Relaxed structures from a DFT study of Ni at the coincidence interface of Cu(111) with Ru(0001)

They can include metastable forms and reference structures, such as a clean host or a free molecule. Learned potentials proposed many of the starting structures, and made any amorphous part.

A periodic cell (Cu90NiRu48), relaxed in r2SCAN with the first 25 atoms held:
139
Lattice="8.8487 2.1895 0 -6.3205 6.5684 0 0 0 23.3596" pbc="T T T"
Ru 1.865 1.82 19.224
Ru -0.64 2.51 19.224
Ru 6.286 2.876 19.211
Ru 3.736 3.631 19.201
Ru 1.248 4.398 19.211
Ru -1.245 5.075 19.206
Ru 5.706 5.415 19.201
Ru -3.764 5.81 19.211
Ru 3.176 6.228 19.201
Ru -6.305 6.564 19.224
Ru 0.625 6.946 19.206
Ru -1.931 7.631 19.206
Cu 0.414 1.442 21.442
Cu 3.009 1.428 21.478
Cu 5.542 1.465 21.459
Cu 1.751 3.516 21.503
Cu -0.872 3.696 21.478
Cu 6.797 3.752 21.503
Cu 0.398 5.747 21.459
Cu -4.779 5.815 21.503
Cu -2.171 5.871 21.459
Cu 1.633 7.959 21.478
Cu 4.341 3.645 21.597
Cu -3.459 3.742 21.597
Cu 2.886 5.696 21.597
Cu 1.683 0.737 0.179
Cu -2.119 2.923 0.224
Cu 0.395 2.897 0.18
Cu 2.964 2.901 0.225
Cu 5.524 2.894 0.237
Cu 8.018 2.89 0.179
Cu -3.393 5.143 0.236
Cu -0.876 5.102 0.193
Cu 1.646 5.055 0.237
Cu -2.092 7.303 0.193
Cu 0.422 7.255 0.193
Cu 2.932 7.267 0.224
Cu 4.208 5.094 0.283
Cu -0.847 2.163 2.265
Cu 1.676 2.182 2.266
Cu 4.221 2.18 2.279
Cu 6.76 2.16 2.273
Cu -2.117 4.367 2.278
Cu 0.398 4.355 2.273
Cu 2.939 4.361 2.3
Cu 5.483 4.357 2.3
Cu 1.686 6.544 2.279
Cu -5.889 6.556 2.267
Cu -3.369 6.578 2.272
Cu -0.844 6.553 2.263
Cu 4.214 6.562 2.3
Cu 0.426 1.445 4.343
Cu 5.485 1.444 4.329
Cu 2.947 1.456 4.339
Cu -0.846 3.624 4.337
Cu 1.677 3.638 4.345
Cu 6.753 3.621 4.347
Cu -4.623 5.834 4.346
Cu -2.104 5.826 4.328
Cu 0.424 5.822 4.329
Cu 1.703 8.012 4.338
Cu -3.365 3.631 4.352
Cu 4.215 3.635 4.352
Cu 2.956 5.829 4.354
Cu 1.694 0.723 6.424
Cu -2.099 2.88 6.409
Cu 0.421 2.903 6.415
Cu 2.939 2.918 6.407
Cu 5.48 2.898 6.402
Cu 8.03 2.896 6.424
Cu -3.352 5.088 6.401
Cu -0.835 5.085 6.381
Cu 1.693 5.107 6.403
Cu 4.222 5.095 6.417
Cu -2.104 7.288 6.381
Cu 0.44 7.288 6.38
Cu 2.981 7.3 6.417
Cu 4.177 2.183 8.439
Cu -2.075 4.314 8.444
Cu -0.829 6.555 8.396
Cu 1.739 6.605 8.444
Cu -0.825 2.145 8.501
Cu 1.677 2.177 8.497
Cu 6.749 2.18 8.453
Cu 5.47 4.347 8.485
Cu 0.449 4.382 8.456
Cu 2.954 4.391 8.484
Cu -3.361 6.533 8.452
Ni -5.863 6.561 8.491
Cu 4.248 6.554 8.483
Cu 5.367 1.439 10.432
Cu -2.006 5.723 10.438
Cu 0.5 5.952 10.443
Cu 2.905 1.323 10.528
Cu -0.692 3.642 10.536
Cu -4.605 5.764 10.545
Cu 1.644 8.134 10.521
Cu 0.438 1.439 10.583
Cu -3.298 3.591 10.574
Cu 4.155 3.611 10.571
Cu 1.745 3.68 10.556
Cu 6.689 3.652 10.559
Cu 2.984 5.896 10.577
Ru 3.394 2.19 12.824
Ru 0.819 2.879 12.808
Ru 7.819 3.246 12.813
Ru -1.721 3.631 12.825
Ru 5.293 4.002 12.828
Ru 2.736 4.689 12.827
Ru 0.184 5.408 12.834
Ru -2.345 6.215 12.836
Ru 4.606 6.558 12.826
Ru -4.849 6.931 12.812
Ru 2.111 7.238 12.824
Ru -0.378 8.002 12.834
Ru 1.894 1.807 14.936
Ru -0.642 2.529 14.937
Ru 6.318 2.898 14.935
Ru 1.261 4.354 14.937
Ru -1.277 5.084 14.919
Ru -3.8 5.815 14.937
Ru 0.634 6.904 14.919
Ru -1.898 7.649 14.917
Ru 2.528 8.73 14.939
Ru 3.789 3.634 14.956
Ru 5.676 5.449 14.957
Ru 3.162 6.175 14.958
Ru 3.364 2.167 17.098
Ru 0.834 2.903 17.096
Ru 7.788 3.258 17.097
Ru -1.688 3.627 17.098
Ru 5.258 3.984 17.116
Ru 2.727 4.73 17.116
Ru 0.199 5.459 17.075
Ru -2.315 6.185 17.078
Ru 4.639 6.549 17.116
Ru -4.845 6.914 17.098
Ru 2.1 7.28 17.098
Ru -0.429 8 17.077

A periodic cell (Cu90NiRu48), relaxed in r2SCAN with the first 25 atoms held:
139
Lattice="8.8487 2.1895 0 -6.3205 6.5684 0 0 0 23.3596" pbc="T T T"
Ru 1.865 1.82 19.224
Ru -0.64 2.51 19.224
Ru 6.286 2.876 19.211
Ru 3.736 3.631 19.201
Ru 1.248 4.398 19.211
Ru -1.245 5.075 19.206
Ru 5.706 5.415 19.201
Ru -3.764 5.81 19.211
Ru 3.176 6.228 19.201
Ru -6.305 6.564 19.224
Ru 0.625 6.946 19.206
Ru -1.931 7.631 19.206
Cu 0.414 1.442 21.442
Cu 3.009 1.428 21.478
Cu 5.542 1.465 21.459
Cu 1.751 3.516 21.503
Cu -0.872 3.696 21.478
Cu 6.797 3.752 21.503
Cu 0.398 5.747 21.459
Cu -4.779 5.815 21.503
Cu -2.171 5.871 21.459
Cu 1.633 7.959 21.478
Cu 4.341 3.645 21.597
Cu -3.459 3.742 21.597
Cu 2.886 5.696 21.597
Cu 1.683 0.737 0.178
Cu -2.12 2.923 0.224
Cu 0.394 2.896 0.18
Cu 2.963 2.902 0.225
Cu 5.524 2.895 0.237
Cu 8.018 2.89 0.178
Cu -3.394 5.143 0.236
Cu -0.877 5.103 0.193
Cu 1.645 5.055 0.237
Cu -2.092 7.303 0.194
Cu 0.422 7.255 0.193
Cu 2.931 7.268 0.225
Cu 4.208 5.094 0.282
Cu -0.849 2.164 2.265
Cu 1.676 2.183 2.266
Cu 4.22 2.181 2.279
Cu 6.76 2.16 2.272
Cu -2.118 4.369 2.279
Cu 0.397 4.354 2.274
Cu 2.939 4.362 2.3
Cu 5.481 4.359 2.299
Cu 1.685 6.544 2.279
Cu -5.89 6.558 2.266
Cu -3.37 6.578 2.274
Cu -0.844 6.554 2.264
Cu 4.213 6.563 2.3
Cu 0.425 1.448 4.34
Cu 5.485 1.445 4.33
Cu 2.949 1.461 4.34
Cu -0.849 3.626 4.338
Cu 1.676 3.638 4.347
Cu 6.749 3.623 4.343
Cu -4.623 5.836 4.344
Cu -2.104 5.828 4.33
Cu 0.424 5.821 4.333
Cu 1.702 8.013 4.336
Cu -3.369 3.632 4.354
Cu 4.213 3.637 4.354
Cu 2.954 5.828 4.354
Cu 1.697 0.73 6.415
Cu -2.104 2.882 6.409
Cu 0.416 2.905 6.415
Cu 2.937 2.927 6.417
Cu 5.477 2.899 6.401
Cu 8.022 2.9 6.414
Cu -3.354 5.09 6.402
Cu -0.835 5.087 6.383
Cu 1.697 5.104 6.412
Cu 4.215 5.092 6.425
Cu -2.105 7.293 6.382
Cu 0.441 7.288 6.382
Cu 2.98 7.296 6.407
Cu 4.166 2.197 8.442
Cu -2.075 4.317 8.445
Cu -0.829 6.559 8.397
Cu 1.738 6.585 8.444
Cu -0.835 2.157 8.5
Cu 1.683 2.201 8.497
Cu 6.736 2.18 8.452
Cu 5.456 4.346 8.485
Cu 0.458 4.386 8.459
Ni 2.954 4.394 8.477
Cu -3.353 6.534 8.453
Cu 4.248 6.535 8.484
Cu -5.864 6.564 8.498
Cu 5.358 1.446 10.433
Cu -2.006 5.727 10.439
Cu 0.494 5.958 10.446
Cu 2.898 1.325 10.528
Cu -0.691 3.65 10.536
Cu 1.746 3.688 10.546
Cu 1.628 8.135 10.532
Cu 0.434 1.447 10.592
Cu -3.297 3.595 10.575
Cu 4.148 3.622 10.561
Cu 6.688 3.659 10.557
Cu -4.597 5.758 10.556
Cu 2.98 5.89 10.565
Ru 1.472 0.364 12.812
Ru 3.396 2.19 12.826
Ru 0.823 2.882 12.806
Ru 7.818 3.245 12.812
Ru -1.72 3.629 12.825
Ru 5.291 4.001 12.825
Ru 2.736 4.689 12.826
Ru 0.184 5.408 12.836
Ru -2.345 6.214 12.837
Ru 4.607 6.556 12.829
Ru 2.114 7.235 12.821
Ru -0.378 8.001 12.834
Ru 1.895 1.807 14.936
Ru -0.641 2.529 14.937
Ru 6.318 2.898 14.935
Ru 1.262 4.353 14.936
Ru -1.277 5.083 14.92
Ru -3.8 5.815 14.938
Ru 0.634 6.903 14.919
Ru -1.897 7.649 14.917
Ru 2.528 8.73 14.939
Ru 3.79 3.634 14.956
Ru 5.676 5.448 14.957
Ru 3.162 6.174 14.958
Ru 3.364 2.167 17.098
Ru 0.834 2.903 17.096
Ru 7.788 3.257 17.096
Ru -1.688 3.627 17.098
Ru 5.258 3.984 17.116
Ru 2.727 4.73 17.114
Ru 0.2 5.458 17.076
Ru -2.315 6.185 17.077
Ru 4.639 6.549 17.117
Ru -4.845 6.914 17.098
Ru 2.1 7.28 17.098
Ru -0.429 8 17.077

A periodic cell (Cu90NiRu48), relaxed in r2SCAN with the first 25 atoms held:
139
Lattice="8.8487 2.1895 0 -6.3205 6.5684 0 0 0 23.3596" pbc="T T T"
Ru 1.865 1.82 19.224
Ru -0.64 2.51 19.224
Ru 6.286 2.876 19.211
Ru 3.736 3.631 19.201
Ru 1.248 4.398 19.211
Ru -1.245 5.075 19.206
Ru 5.706 5.415 19.201
Ru -3.764 5.81 19.211
Ru 3.176 6.228 19.201
Ru -6.305 6.564 19.224
Ru 0.625 6.946 19.206
Ru -1.931 7.631 19.206
Cu 0.414 1.442 21.442
Cu 3.009 1.428 21.478
Cu 5.542 1.465 21.459
Cu 1.751 3.516 21.503
Cu -0.872 3.696 21.478
Cu 6.797 3.752 21.503
Cu 0.398 5.747 21.459
Cu -4.779 5.815 21.503
Cu -2.171 5.871 21.459
Cu 1.633 7.959 21.478
Cu 4.341 3.645 21.597
Cu -3.459 3.742 21.597
Cu 2.886 5.696 21.597
Cu 1.682 0.736 0.18
Cu -2.121 2.922 0.224
Cu 0.394 2.895 0.179
Cu 2.963 2.901 0.225
Cu 5.523 2.893 0.236
Cu 8.017 2.889 0.179
Cu -3.395 5.142 0.236
Cu -0.878 5.101 0.193
Cu 1.644 5.054 0.236
Cu -2.093 7.302 0.193
Cu 0.421 7.255 0.194
Cu 2.931 7.266 0.225
Cu 4.207 5.093 0.282
Cu -0.85 2.162 2.266
Cu 1.674 2.181 2.266
Cu 4.219 2.178 2.278
Cu 6.758 2.159 2.272
Cu -2.12 4.366 2.279
Cu 0.395 4.353 2.273
Cu 2.936 4.36 2.299
Cu 5.48 4.356 2.299
Cu 1.683 6.542 2.279
Cu -5.892 6.555 2.267
Cu -3.371 6.575 2.274
Cu -0.846 6.552 2.263
Cu 4.212 6.56 2.3
Cu 0.423 1.446 4.343
Cu 5.482 1.441 4.328
Cu 2.946 1.454 4.337
Cu -0.85 3.622 4.34
Cu 1.673 3.635 4.346
Cu 6.747 3.621 4.344
Cu -4.626 5.832 4.345
Cu -2.105 5.823 4.332
Cu 0.42 5.819 4.331
Cu 1.699 8.01 4.337
Cu -3.37 3.629 4.352
Cu 4.21 3.634 4.35
Cu 2.95 5.824 4.354
Cu 1.693 0.725 6.415
Cu -2.107 2.879 6.408
Cu 0.414 2.906 6.425
Cu 2.935 2.915 6.405
Cu 5.473 2.896 6.4
Cu 8.018 2.897 6.415
Cu -3.356 5.086 6.402
Cu -0.834 5.08 6.39
Cu 1.683 5.098 6.409
Cu 4.215 5.09 6.417
Cu -2.107 7.286 6.381
Cu 0.436 7.286 6.38
Cu 2.975 7.29 6.409
Cu 4.169 2.18 8.439
Cu -2.07 4.315 8.444
Ni 0.44 4.378 8.449
Cu -0.828 6.542 8.396
Cu 1.721 6.579 8.441
Cu -0.834 2.162 8.5
Cu 1.668 2.195 8.498
Cu 6.732 2.178 8.453
Cu 5.462 4.343 8.484
Cu 2.937 4.388 8.482
Cu -3.357 6.533 8.452
Cu 4.25 6.541 8.485
Cu -5.873 6.557 8.5
Cu 5.354 1.43 10.435
Cu -2.017 5.72 10.438
Cu 0.487 5.933 10.431
Cu 2.892 1.324 10.528
Cu -0.697 3.649 10.523
Cu 1.73 3.687 10.547
Cu 1.62 8.124 10.534
Cu 0.426 1.444 10.595
Cu -3.305 3.587 10.574
Cu 4.145 3.61 10.572
Cu 6.682 3.649 10.557
Cu -4.603 5.758 10.557
Cu 2.975 5.897 10.576
Ru 1.472 0.366 12.812
Ru 3.396 2.19 12.823
Ru 0.821 2.882 12.811
Ru 7.819 3.245 12.812
Ru -1.718 3.63 12.821
Ru 5.293 4.003 12.828
Ru 2.736 4.689 12.828
Ru 0.187 5.41 12.833
Ru -2.344 6.215 12.835
Ru 4.608 6.557 12.829
Ru 2.114 7.237 12.825
Ru -0.377 8.003 12.833
Ru 1.894 1.808 14.936
Ru -0.641 2.53 14.936
Ru 6.318 2.899 14.936
Ru 1.262 4.354 14.938
Ru -1.277 5.084 14.917
Ru -3.799 5.816 14.938
Ru 0.635 6.904 14.919
Ru -1.897 7.649 14.917
Ru 2.528 8.731 14.94
Ru 3.791 3.634 14.956
Ru 5.677 5.449 14.957
Ru 3.162 6.175 14.959
Ru 3.364 2.166 17.098
Ru 0.834 2.903 17.096
Ru 7.788 3.258 17.098
Ru -1.688 3.628 17.097
Ru 5.258 3.984 17.116
Ru 2.728 4.73 17.116
Ru 0.2 5.459 17.075
Ru -2.314 6.185 17.078
Ru 4.639 6.549 17.117
Ru -4.844 6.914 17.098
Ru 2.1 7.28 17.098
Ru -0.428 8 17.077

A slab (Cu90NiRu48), relaxed in r2SCAN with the first 25 atoms held:
139
Lattice="8.8487 2.1895 0 -6.3205 6.5684 0 0 0 34.05" pbc="T T F"
Ru 1.866 1.82 12.896
Ru -0.639 2.51 12.896
Ru 6.286 2.876 12.884
Ru 3.737 3.631 12.874
Ru 1.248 4.398 12.884
Ru -1.245 5.075 12.879
Ru 5.706 5.415 12.874
Ru -3.764 5.81 12.884
Ru 3.176 6.228 12.874
Ru -6.305 6.564 12.896
Ru 0.625 6.947 12.879
Ru -1.93 7.631 12.879
Cu 0.414 1.442 15.114
Cu 5.542 1.466 15.132
Cu 0.399 5.747 15.132
Cu -2.17 5.871 15.132
Cu 3.009 1.429 15.15
Cu 1.751 3.516 15.176
Cu -0.872 3.696 15.15
Cu 6.798 3.752 15.176
Cu -4.779 5.815 15.176
Cu 1.633 7.959 15.15
Cu 4.342 3.646 15.269
Cu -3.458 3.742 15.269
Cu 2.887 5.697 15.269
Ru 3.356 2.174 6.508
Ru 0.827 2.9 6.508
Ru 7.784 3.263 6.508
Ru -1.699 3.627 6.508
Ru 5.253 3.995 6.51
Ru 2.726 4.726 6.51
Ru 0.198 5.454 6.505
Ru -2.33 6.186 6.505
Ru 4.624 6.55 6.511
Ru -4.857 6.918 6.508
Ru 2.098 7.28 6.508
Ru -0.433 8.01 6.505
Ru 1.884 1.807 8.613
Ru -0.643 2.535 8.613
Ru 6.308 2.902 8.607
Ru 3.78 3.633 8.605
Ru 1.255 4.361 8.606
Ru -1.275 5.088 8.599
Ru 5.677 5.453 8.605
Ru -3.803 5.819 8.606
Ru 3.152 6.186 8.604
Ru 0.624 6.916 8.599
Ru -1.909 7.646 8.599
Ru 2.519 8.74 8.612
Ru 3.361 2.171 10.775
Ru 0.832 2.907 10.78
Ru 7.784 3.262 10.781
Ru -1.691 3.63 10.775
Ru 5.254 3.989 10.788
Ru 2.728 4.734 10.787
Ru 0.201 5.462 10.753
Ru -2.319 6.185 10.753
Ru 4.636 6.55 10.787
Ru -4.848 6.915 10.78
Ru 2.1 7.283 10.775
Ru -0.433 8.005 10.754
Cu 1.681 0.729 17.213
Cu 0.393 2.889 17.213
Cu 8.016 2.883 17.213
Cu -0.878 5.095 17.229
Cu 0.42 7.249 17.229
Cu -2.094 7.295 17.229
Cu -2.122 2.916 17.258
Cu 2.962 2.893 17.258
Cu 5.521 2.887 17.269
Cu 1.644 5.047 17.27
Cu -3.395 5.135 17.271
Cu 4.206 5.086 17.314
Cu 2.929 7.26 17.258
Cu 6.75 2.15 19.309
Cu -0.855 2.154 19.3
Cu 1.67 2.17 19.299
Cu 4.213 2.167 19.315
Cu 0.392 4.343 19.309
Cu 2.932 4.349 19.332
Cu 5.474 4.347 19.332
Cu -2.126 4.356 19.316
Cu -5.9 6.543 19.3
Cu -0.853 6.541 19.304
Cu 1.675 6.531 19.315
Cu 4.204 6.549 19.333
Cu -3.378 6.563 19.311
Cu 0.409 1.429 21.371
Cu 2.936 1.433 21.374
Cu 5.468 1.426 21.374
Cu -3.385 3.616 21.386
Cu -0.861 3.613 21.376
Cu 1.665 3.616 21.379
Cu 4.199 3.616 21.385
Cu 6.732 3.612 21.378
Cu -4.645 5.812 21.379
Cu -2.12 5.808 21.377
Cu 0.406 5.804 21.375
Cu 2.934 5.806 21.389
Cu 1.679 7.994 21.374
Cu 1.668 0.699 23.438
Cu -2.125 2.884 23.44
Cu 0.402 2.891 23.446
Cu 2.931 2.885 23.44
Cu 5.462 2.884 23.441
Cu 7.991 2.885 23.438
Cu -3.386 5.076 23.442
Cu -0.853 5.07 23.446
Cu 1.661 5.069 23.449
Cu 4.195 5.073 23.447
Cu -2.122 7.264 23.438
Cu 0.407 7.264 23.435
Cu 2.933 7.263 23.442
Cu 4.194 2.147 25.495
Cu 6.724 2.147 25.494
Cu -0.858 2.155 25.493
Cu 1.659 2.156 25.493
Cu -2.115 4.338 25.494
Ni 0.401 4.335 25.5
Cu 2.92 4.336 25.496
Cu 5.458 4.337 25.498
Cu -5.919 6.524 25.496
Cu -3.391 6.53 25.495
Cu -0.856 6.518 25.491
Cu 1.663 6.516 25.493
Cu 4.198 6.526 25.498
Cu 0.401 1.411 27.537
Cu 2.929 1.418 27.535
Cu 5.46 1.413 27.534
Cu -3.386 3.605 27.538
Cu -0.858 3.607 27.518
Cu 1.662 3.607 27.519
Cu 4.193 3.604 27.537
Cu 6.724 3.605 27.536
Cu -4.653 5.794 27.538
Cu -2.129 5.798 27.535
Cu 0.403 5.789 27.517
Cu 2.936 5.795 27.538
Cu 1.666 7.981 27.535

A slab (Cu90NiRu48), relaxed in r2SCAN with the first 25 atoms held:
139
Lattice="8.8487 2.1895 0 -6.3205 6.5684 0 0 0 34.05" pbc="T T F"
Ru 1.866 1.82 12.896
Ru -0.639 2.51 12.896
Ru 6.286 2.876 12.884
Ru 3.737 3.631 12.874
Ru 1.248 4.398 12.884
Ru -1.245 5.075 12.879
Ru 5.706 5.415 12.874
Ru -3.764 5.81 12.884
Ru 3.176 6.228 12.874
Ru -6.305 6.564 12.896
Ru 0.625 6.947 12.879
Ru -1.93 7.631 12.879
Cu 0.414 1.442 15.114
Cu 5.542 1.466 15.132
Cu 0.399 5.747 15.132
Cu -2.17 5.871 15.132
Cu 3.009 1.429 15.15
Cu 1.751 3.516 15.176
Cu -0.872 3.696 15.15
Cu 6.798 3.752 15.176
Cu -4.779 5.815 15.176
Cu 1.633 7.959 15.15
Cu 4.342 3.646 15.269
Cu -3.458 3.742 15.269
Cu 2.887 5.697 15.269
Ru 3.356 2.174 6.508
Ru 0.827 2.9 6.508
Ru 7.784 3.263 6.508
Ru -1.699 3.627 6.508
Ru 5.254 3.995 6.511
Ru 2.726 4.726 6.51
Ru 0.198 5.454 6.505
Ru -2.33 6.185 6.505
Ru 4.624 6.549 6.511
Ru -4.857 6.917 6.508
Ru 2.098 7.28 6.507
Ru -0.433 8.009 6.505
Ru 1.884 1.807 8.612
Ru -0.643 2.535 8.613
Ru 6.309 2.902 8.607
Ru 3.78 3.632 8.605
Ru 1.255 4.361 8.606
Ru -1.275 5.088 8.6
Ru 5.677 5.453 8.605
Ru -3.803 5.819 8.606
Ru 3.152 6.186 8.604
Ru 0.624 6.916 8.599
Ru -1.909 7.646 8.6
Ru 2.519 8.74 8.612
Ru 3.361 2.171 10.775
Ru 0.832 2.907 10.78
Ru 7.784 3.262 10.781
Ru -1.691 3.63 10.776
Ru 5.254 3.99 10.788
Ru 2.728 4.734 10.787
Ru 0.201 5.462 10.753
Ru -2.319 6.185 10.753
Ru 4.636 6.549 10.787
Ru -4.848 6.915 10.78
Ru 2.1 7.283 10.775
Ru -0.433 8.005 10.754
Cu 1.682 0.729 17.213
Cu 0.393 2.889 17.213
Cu 8.015 2.883 17.213
Cu -0.877 5.095 17.23
Cu 0.42 7.248 17.229
Cu -2.093 7.296 17.229
Cu -2.121 2.916 17.258
Cu 2.962 2.893 17.257
Cu 5.521 2.888 17.27
Cu 1.644 5.047 17.27
Cu -3.395 5.136 17.271
Cu 4.206 5.087 17.314
Cu 2.929 7.26 17.258
Cu 6.75 2.15 19.31
Cu -0.855 2.154 19.299
Cu 1.67 2.17 19.299
Cu 4.214 2.169 19.316
Cu 0.392 4.344 19.31
Cu 2.934 4.349 19.332
Cu 5.475 4.349 19.333
Cu -2.126 4.358 19.316
Cu -5.9 6.544 19.299
Cu -0.852 6.542 19.304
Cu 1.676 6.531 19.315
Cu 4.204 6.549 19.333
Cu -3.377 6.564 19.311
Cu 0.409 1.427 21.366
Cu 2.938 1.436 21.374
Cu 5.468 1.427 21.377
Cu -3.385 3.618 21.389
Cu -0.862 3.614 21.374
Cu 1.667 3.618 21.377
Cu 4.202 3.619 21.388
Cu 6.732 3.612 21.378
Cu -4.644 5.812 21.378
Cu -2.12 5.81 21.377
Cu 0.406 5.805 21.377
Cu 2.937 5.805 21.388
Cu 1.679 7.992 21.374
Cu 1.672 0.698 23.433
Cu -2.123 2.883 23.445
Cu 0.403 2.886 23.433
Cu 2.932 2.888 23.445
Cu 5.463 2.884 23.446
Cu 7.991 2.883 23.433
Cu -3.386 5.076 23.446
Cu -0.859 5.074 23.442
Cu 1.668 5.075 23.446
Cu -2.123 7.266 23.442
Cu 0.407 7.264 23.442
Cu 2.936 7.265 23.445
Cu 4.198 5.075 23.452
Cu -0.858 2.146 25.491
Cu 1.665 2.147 25.492
Cu 4.193 2.147 25.503
Cu 6.726 2.149 25.5
Cu -2.123 4.336 25.504
Cu 0.404 4.335 25.5
Cu 2.93 4.337 25.507
Cu 5.461 4.336 25.507
Cu -5.917 6.53 25.491
Cu -3.391 6.528 25.501
Cu -0.861 6.527 25.501
Cu 1.668 6.529 25.503
Cu 4.197 6.529 25.507
Ni 0.404 1.416 27.465
Cu 2.914 1.417 27.543
Cu 5.463 1.418 27.541
Cu -3.388 3.607 27.546
Cu -0.853 3.589 27.544
Cu 1.659 3.589 27.545
Cu 4.197 3.604 27.546
Cu 6.743 3.606 27.545
Cu -4.663 5.81 27.545
Cu -2.127 5.796 27.541
Cu 0.404 5.792 27.541
Cu 2.93 5.794 27.546
Cu 1.678 7.998 27.543

A slab (Cu91NiRu48, net moment 0.5 μB), relaxed in r2SCAN with the first 25 atoms held:
140
Lattice="8.8487 2.1895 0 -6.3205 6.5684 0 0 0 34.05" pbc="T T F"
Ru 1.866 1.82 12.896
Ru -0.639 2.51 12.896
Ru 6.286 2.876 12.884
Ru 3.737 3.631 12.874
Ru 1.248 4.398 12.884
Ru -1.245 5.075 12.879
Ru 5.706 5.415 12.874
Ru -3.764 5.81 12.884
Ru 3.176 6.228 12.874
Ru -6.305 6.564 12.896
Ru 0.625 6.947 12.879
Ru -1.93 7.631 12.879
Cu 0.414 1.442 15.114
Cu 5.542 1.466 15.132
Cu 0.399 5.747 15.132
Cu -2.17 5.871 15.132
Cu 3.009 1.429 15.15
Cu 1.751 3.516 15.176
Cu -0.872 3.696 15.15
Cu 6.798 3.752 15.176
Cu -4.779 5.815 15.176
Cu 1.633 7.959 15.15
Cu 4.342 3.646 15.269
Cu -3.458 3.742 15.269
Cu 2.887 5.697 15.269
Ni 6.317 2.903 4.69
Ru -1.004 1.089 6.472
Ru 3.348 2.171 6.505
Ru 0.826 2.894 6.509
Ru -1.696 3.635 6.505
Ru 5.215 4.036 6.478
Ru 2.736 4.727 6.511
Ru 0.195 5.46 6.505
Ru -2.321 6.188 6.505
Ru 4.624 6.543 6.511
Ru -4.861 6.922 6.51
Ru 2.104 7.274 6.505
Ru -0.45 7.953 6.47
Ru 1.887 1.808 8.611
Ru -0.64 2.535 8.617
Ru 6.309 2.901 8.598
Ru 3.778 3.635 8.61
Ru 1.255 4.36 8.608
Ru -1.275 5.086 8.597
Ru 5.676 5.454 8.609
Ru -3.803 5.819 8.609
Ru 3.151 6.187 8.602
Ru 0.624 6.914 8.602
Ru -1.909 7.643 8.603
Ru 2.523 8.741 8.618
Ru 0.2 5.462 10.75
Ru -2.318 6.184 10.749
Ru -0.432 8.005 10.745
Ru 3.362 2.171 10.782
Ru 0.834 2.907 10.777
Ru 7.784 3.262 10.774
Ru -1.691 3.629 10.783
Ru 5.255 3.99 10.781
Ru 2.728 4.735 10.783
Ru 4.635 6.549 10.784
Ru -4.847 6.916 10.777
Ru 2.099 7.284 10.784
Cu 1.682 0.73 17.213
Cu 0.393 2.89 17.213
Cu 8.015 2.883 17.212
Cu -0.878 5.096 17.23
Cu 0.42 7.249 17.229
Cu -2.094 7.296 17.229
Cu -2.122 2.917 17.258
Cu 2.962 2.894 17.258
Cu 5.521 2.888 17.27
Cu 1.644 5.048 17.27
Cu -3.395 5.136 17.271
Cu 4.206 5.087 17.314
Cu 2.929 7.261 17.258
Cu -0.855 2.155 19.299
Cu 1.67 2.171 19.299
Cu 4.213 2.169 19.316
Cu 6.75 2.151 19.31
Cu 0.392 4.345 19.31
Cu 5.475 4.349 19.333
Cu -2.125 4.358 19.316
Cu 2.933 4.35 19.332
Cu -5.899 6.545 19.299
Cu -0.852 6.543 19.304
Cu 1.676 6.533 19.315
Cu -3.378 6.565 19.311
Cu 4.205 6.55 19.333
Cu 0.408 1.428 21.37
Cu 2.936 1.435 21.375
Cu 5.468 1.427 21.375
Cu -3.384 3.617 21.387
Cu -0.861 3.613 21.375
Cu 1.666 3.617 21.379
Cu 4.201 3.618 21.387
Cu 6.732 3.612 21.379
Cu -4.645 5.812 21.379
Cu -2.12 5.81 21.375
Cu 0.406 5.805 21.375
Cu 2.937 5.807 21.387
Cu 1.679 7.994 21.375
Cu 1.669 0.699 23.44
Cu -2.123 2.884 23.445
Cu 0.404 2.885 23.44
Cu 2.932 2.888 23.444
Cu 5.463 2.886 23.444
Cu 7.991 2.885 23.44
Cu -3.386 5.077 23.444
Cu -0.86 5.075 23.439
Cu 1.668 5.076 23.444
Cu 4.197 5.076 23.448
Cu -2.123 7.267 23.439
Cu 0.406 7.265 23.439
Cu 2.935 7.266 23.444
Cu -0.862 2.148 25.5
Cu 1.666 2.149 25.499
Cu 4.194 2.149 25.5
Cu 6.724 2.148 25.499
Cu -2.126 4.338 25.5
Cu 0.401 4.338 25.499
Cu 2.93 4.339 25.502
Cu 5.459 4.338 25.502
Cu -5.917 6.528 25.5
Cu -3.39 6.529 25.499
Cu -0.862 6.528 25.497
Cu 1.667 6.528 25.5
Cu 4.195 6.528 25.502
Cu 0.402 1.416 27.542
Cu 2.93 1.417 27.541
Cu 5.459 1.416 27.54
Cu -3.389 3.606 27.544
Cu -0.862 3.606 27.542
Cu 1.666 3.606 27.542
Cu 4.195 3.605 27.543
Cu 6.723 3.605 27.542
Cu -4.654 5.796 27.542
Cu -2.126 5.795 27.54
Cu 0.402 5.795 27.54
Cu 2.931 5.795 27.543
Cu 1.667 7.985 27.542
